Relaxed structures from a DFT study of CH3CH2CH3 adsorbed on Si-terminated ZrSi2(021) (axes c < a < b)

They can include metastable forms and reference structures, such as a clean host or a free molecule. Learned potentials proposed many of the starting structures, and made any amorphous part.

A slab (C3H8Si36Zr18), relaxed in rev-vdW-DF2 with the first 30 atoms held:
65
Lattice="9.9472 0 0 -3.7619 9.2084 0 0 0 27.5" pbc="T T F"
Si 2.498 0.55 6
Si 4.559 3.619 6
Si 6.621 6.689 6
Si 7.399 1.712 6.352
Si -0.487 4.781 6.352
Si 1.575 7.851 6.352
Zr 9.669 0.187 7.045
Zr 1.783 3.256 7.045
Zr 3.845 6.326 7.045
Zr 4.782 1.242 7.301
Zr 6.844 4.311 7.301
Zr -1.041 7.381 7.301
Si -0.833 2.787 7.993
Si 1.229 5.856 7.993
Si 3.291 8.926 7.993
Si 2.007 0.879 8.345
Si 4.068 3.949 8.345
Si 6.13 7.018 8.345
Si 5.917 2.707 9.291
Si -1.969 5.777 9.291
Si 0.093 8.846 9.291
Si 8.756 0.8 9.642
Si 0.871 3.869 9.642
Si 2.932 6.939 9.642
Zr 3.141 2.345 10.335
Zr 5.202 5.414 10.335
Zr -2.683 8.484 10.335
Zr 6.14 0.33 10.591
Zr 8.202 3.4 10.591
Zr 0.316 6.469 10.591
Si 0.514 1.881 11.278
Si 2.576 4.951 11.277
Si 4.639 8.021 11.278
Si 5.394 3.059 11.665
Si -2.492 6.131 11.669
Si -0.433 9.197 11.668
Si 7.221 1.831 12.595
Si -0.665 4.902 12.596
Si 1.398 7.969 12.591
Si 2.259 2.942 12.994
Si 4.316 6.004 12.993
Si -3.562 9.076 13.011
Zr 4.557 1.392 13.643
Zr 6.62 4.463 13.644
Zr -1.263 7.532 13.656
Zr -0.394 2.492 13.866
Zr 1.666 5.562 13.871
Zr 3.73 8.631 13.866
Si 1.823 1.029 14.521
Si 3.876 4.078 14.525
Si 5.924 7.131 14.517
Si 7.026 1.961 14.935
Si -0.859 5.027 14.935
Si 1.209 8.103 14.928
H -1.595 7.85 16.622
H 0.509 0.304 17.551
H 3.087 0.755 17.629
H 6.099 7.845 17.706
C -1.669 8.028 17.717
H 0.435 8.599 17.908
C -3.067 8.543 18.043
C -0.567 8.993 18.141
H -1.51 7.04 18.182
H -3.187 8.69 19.128
H -0.607 9.183 19.225

A slab (C3H8Si36Zr18), relaxed in rev-vdW-DF2 with the first 30 atoms held:
65
Lattice="9.9472 0 0 -3.7619 9.2084 0 0 0 27.5" pbc="T T F"
Si 2.498 0.55 6
Si 4.559 3.619 6
Si 6.621 6.689 6
Si 7.399 1.712 6.352
Si -0.487 4.781 6.352
Si 1.575 7.851 6.352
Zr 9.669 0.187 7.045
Zr 1.783 3.256 7.045
Zr 3.845 6.326 7.045
Zr 4.782 1.242 7.301
Zr 6.844 4.311 7.301
Zr -1.041 7.381 7.301
Si -0.833 2.787 7.993
Si 1.229 5.856 7.993
Si 3.291 8.926 7.993
Si 2.007 0.879 8.345
Si 4.068 3.949 8.345
Si 6.13 7.018 8.345
Si 5.917 2.707 9.291
Si -1.969 5.777 9.291
Si 0.093 8.846 9.291
Si 8.756 0.8 9.642
Si 0.871 3.869 9.642
Si 2.932 6.939 9.642
Zr 3.141 2.345 10.335
Zr 5.202 5.414 10.335
Zr -2.683 8.484 10.335
Zr 6.14 0.33 10.591
Zr 8.202 3.4 10.591
Zr 0.316 6.469 10.591
Si 0.515 1.882 11.279
Si 2.576 4.951 11.28
Si 4.638 8.02 11.28
Si 5.393 3.059 11.665
Si -2.492 6.128 11.665
Si -0.43 9.198 11.664
Si 7.222 1.831 12.596
Si -0.664 4.9 12.596
Si 1.399 7.97 12.595
Si 2.258 2.935 13.002
Si 4.319 6.005 13.006
Si -3.564 9.082 12.996
Zr 4.56 1.392 13.642
Zr 6.62 4.462 13.642
Zr -1.265 7.532 13.641
Zr -0.394 2.493 13.872
Zr 1.667 5.56 13.871
Zr 3.731 8.632 13.871
Si 1.813 1.006 14.53
Si 3.874 4.069 14.525
Si 5.949 7.154 14.509
Si 7.026 1.964 14.935
Si -0.861 5.033 14.936
Si 1.201 8.101 14.933
H 3.624 6.313 16.831
H 4.801 8.469 17.422
H 6.061 6.189 17.493
C 3.941 6.518 17.87
H 3.079 8.529 17.871
H 5.178 4.716 17.956
C 5.26 5.798 18.142
C 4.036 8.026 18.083
H 3.148 6.098 18.514
H 4.318 8.266 19.12
H 5.582 5.938 19.186

A slab (C3H8Si36Zr18), relaxed in rev-vdW-DF2 with the first 30 atoms held:
65
Lattice="9.9472 0 0 -3.7619 9.2084 0 0 0 27.5" pbc="T T F"
Si 2.498 0.55 6
Si 4.559 3.619 6
Si 6.621 6.689 6
Si 7.399 1.712 6.352
Si -0.487 4.781 6.352
Si 1.575 7.851 6.352
Zr 9.669 0.187 7.045
Zr 1.783 3.256 7.045
Zr 3.845 6.326 7.045
Zr 4.782 1.242 7.301
Zr 6.844 4.311 7.301
Zr -1.041 7.381 7.301
Si -0.833 2.787 7.993
Si 1.229 5.856 7.993
Si 3.291 8.926 7.993
Si 2.007 0.879 8.345
Si 4.068 3.949 8.345
Si 6.13 7.018 8.345
Si 5.917 2.707 9.291
Si -1.969 5.777 9.291
Si 0.093 8.846 9.291
Si 8.756 0.8 9.642
Si 0.871 3.869 9.642
Si 2.932 6.939 9.642
Zr 3.141 2.345 10.335
Zr 5.202 5.414 10.335
Zr -2.683 8.484 10.335
Zr 6.14 0.33 10.591
Zr 8.202 3.4 10.591
Zr 0.316 6.469 10.591
Si 0.513 1.879 11.278
Si 2.576 4.951 11.276
Si 4.64 8.022 11.278
Si 5.394 3.058 11.664
Si -2.492 6.133 11.67
Si -0.435 9.196 11.671
Si 7.221 1.831 12.595
Si -0.664 4.902 12.593
Si 1.397 7.97 12.593
Si 2.257 2.944 12.989
Si 4.314 6.005 12.988
Si -3.558 9.072 13.02
Zr 4.556 1.392 13.644
Zr 6.62 4.464 13.643
Zr -1.26 7.528 13.665
Zr -0.394 2.491 13.865
Zr 1.666 5.562 13.871
Zr 3.731 8.631 13.865
Si 1.829 1.043 14.524
Si 3.877 4.078 14.521
Si 5.912 7.121 14.522
Si 7.026 1.962 14.935
Si -0.859 5.021 14.93
Si 1.213 8.104 14.93
H -1.553 7.706 16.42
C -1.815 7.88 17.49
H -2.705 8.531 17.463
H 6.963 6.04 17.601
H 3.342 0.343 17.658
H -1.289 5.864 18.123
C -2.159 6.542 18.13
H 0.256 7.978 18.154
C -0.654 8.601 18.163
H -2.465 6.676 19.18
H -0.89 8.827 19.214

A slab (C3H8Si36Zr18), relaxed in rev-vdW-DF2 with the first 30 atoms held:
65
Lattice="9.9472 0 0 -3.7619 9.2084 0 0 0 27.5" pbc="T T F"
Si 2.498 0.55 6
Si 4.559 3.619 6
Si 6.621 6.689 6
Si 7.399 1.712 6.352
Si -0.487 4.781 6.352
Si 1.575 7.851 6.352
Zr 9.669 0.187 7.045
Zr 1.783 3.256 7.045
Zr 3.845 6.326 7.045
Zr 4.782 1.242 7.301
Zr 6.844 4.311 7.301
Zr -1.041 7.381 7.301
Si -0.833 2.787 7.993
Si 1.229 5.856 7.993
Si 3.291 8.926 7.993
Si 2.007 0.879 8.345
Si 4.068 3.949 8.345
Si 6.13 7.018 8.345
Si 5.917 2.707 9.291
Si -1.969 5.777 9.291
Si 0.093 8.846 9.291
Si 8.756 0.8 9.642
Si 0.871 3.869 9.642
Si 2.932 6.939 9.642
Zr 3.141 2.345 10.335
Zr 5.202 5.414 10.335
Zr -2.683 8.484 10.335
Zr 6.14 0.33 10.591
Zr 8.202 3.4 10.591
Zr 0.316 6.469 10.591
Si 0.514 1.88 11.278
Si 2.576 4.951 11.278
Si 4.639 8.021 11.278
Si 5.394 3.059 11.665
Si -2.492 6.131 11.668
Si -0.433 9.197 11.669
Si 7.221 1.831 12.595
Si -0.662 4.9 12.59
Si 1.397 7.97 12.595
Si 2.26 2.942 12.995
Si 4.317 6.005 12.995
Si -3.563 9.073 13.009
Zr 4.558 1.392 13.644
Zr 6.621 4.463 13.643
Zr -1.264 7.528 13.656
Zr -0.393 2.49 13.867
Zr 1.667 5.562 13.871
Zr 3.73 8.631 13.867
Si 1.823 1.025 14.519
Si 3.877 4.077 14.526
Si 5.925 7.133 14.522
Si 7.027 1.962 14.935
Si -0.858 5.024 14.927
Si 1.207 8.102 14.934
H -1.635 7.664 16.646
H 6.627 6.069 17.622
H 6.18 8.65 17.564
C -1.837 7.659 17.739
H 1.361 0.563 17.756
H -1.663 5.483 17.902
C -2.373 6.29 18.142
C -2.799 8.795 18.072
H -0.858 7.838 18.216
H 7.376 6.249 19.225
H -2.992 8.841 19.155

A slab (C3H8Si36Zr18), relaxed in rev-vdW-DF2 with the first 30 atoms held:
65
Lattice="9.9472 0 0 -3.7619 9.2084 0 0 0 27.5" pbc="T T F"
Si 2.498 0.55 6
Si 4.559 3.619 6
Si 6.621 6.689 6
Si 7.399 1.712 6.352
Si -0.487 4.781 6.352
Si 1.575 7.851 6.352
Zr 9.669 0.187 7.045
Zr 1.783 3.256 7.045
Zr 3.845 6.326 7.045
Zr 4.782 1.242 7.301
Zr 6.844 4.311 7.301
Zr -1.041 7.381 7.301
Si -0.833 2.787 7.993
Si 1.229 5.856 7.993
Si 3.291 8.926 7.993
Si 2.007 0.879 8.345
Si 4.068 3.949 8.345
Si 6.13 7.018 8.345
Si 5.917 2.707 9.291
Si -1.969 5.777 9.291
Si 0.093 8.846 9.291
Si 8.756 0.8 9.642
Si 0.871 3.869 9.642
Si 2.932 6.939 9.642
Zr 3.141 2.345 10.335
Zr 5.202 5.414 10.335
Zr -2.683 8.484 10.335
Zr 6.14 0.33 10.591
Zr 8.202 3.4 10.591
Zr 0.316 6.469 10.591
Si 0.514 1.882 11.277
Si 2.578 4.953 11.278
Si 4.637 8.018 11.278
Si 5.393 3.063 11.67
Si -2.496 6.127 11.671
Si -0.43 9.197 11.664
Si 7.222 1.831 12.592
Si -0.664 4.9 12.592
Si 1.398 7.97 12.595
Si 2.253 2.936 12.989
Si 4.328 6.003 13.019
Si -3.566 9.081 12.99
Zr 4.558 1.394 13.643
Zr -1.267 7.53 13.644
Zr 6.626 4.458 13.664
Zr -0.395 2.493 13.871
Zr 1.67 5.562 13.865
Zr 3.73 8.629 13.865
Si 1.815 1.008 14.522
Si 3.852 4.053 14.523
Si 5.953 7.179 14.526
Si 7.027 1.951 14.929
Si -0.848 5.034 14.929
Si 1.203 8.101 14.935
H 6.337 4.617 16.432
C 6.11 4.776 17.512
H 5.257 5.477 17.523
H 4.843 3 17.603
H -2.347 6.361 17.692
H 6.536 2.719 18.084
C 5.705 3.442 18.127
H -1.749 4.74 18.128
C 7.325 5.411 18.176
H 5.428 3.567 19.185
H 7.126 5.621 19.239
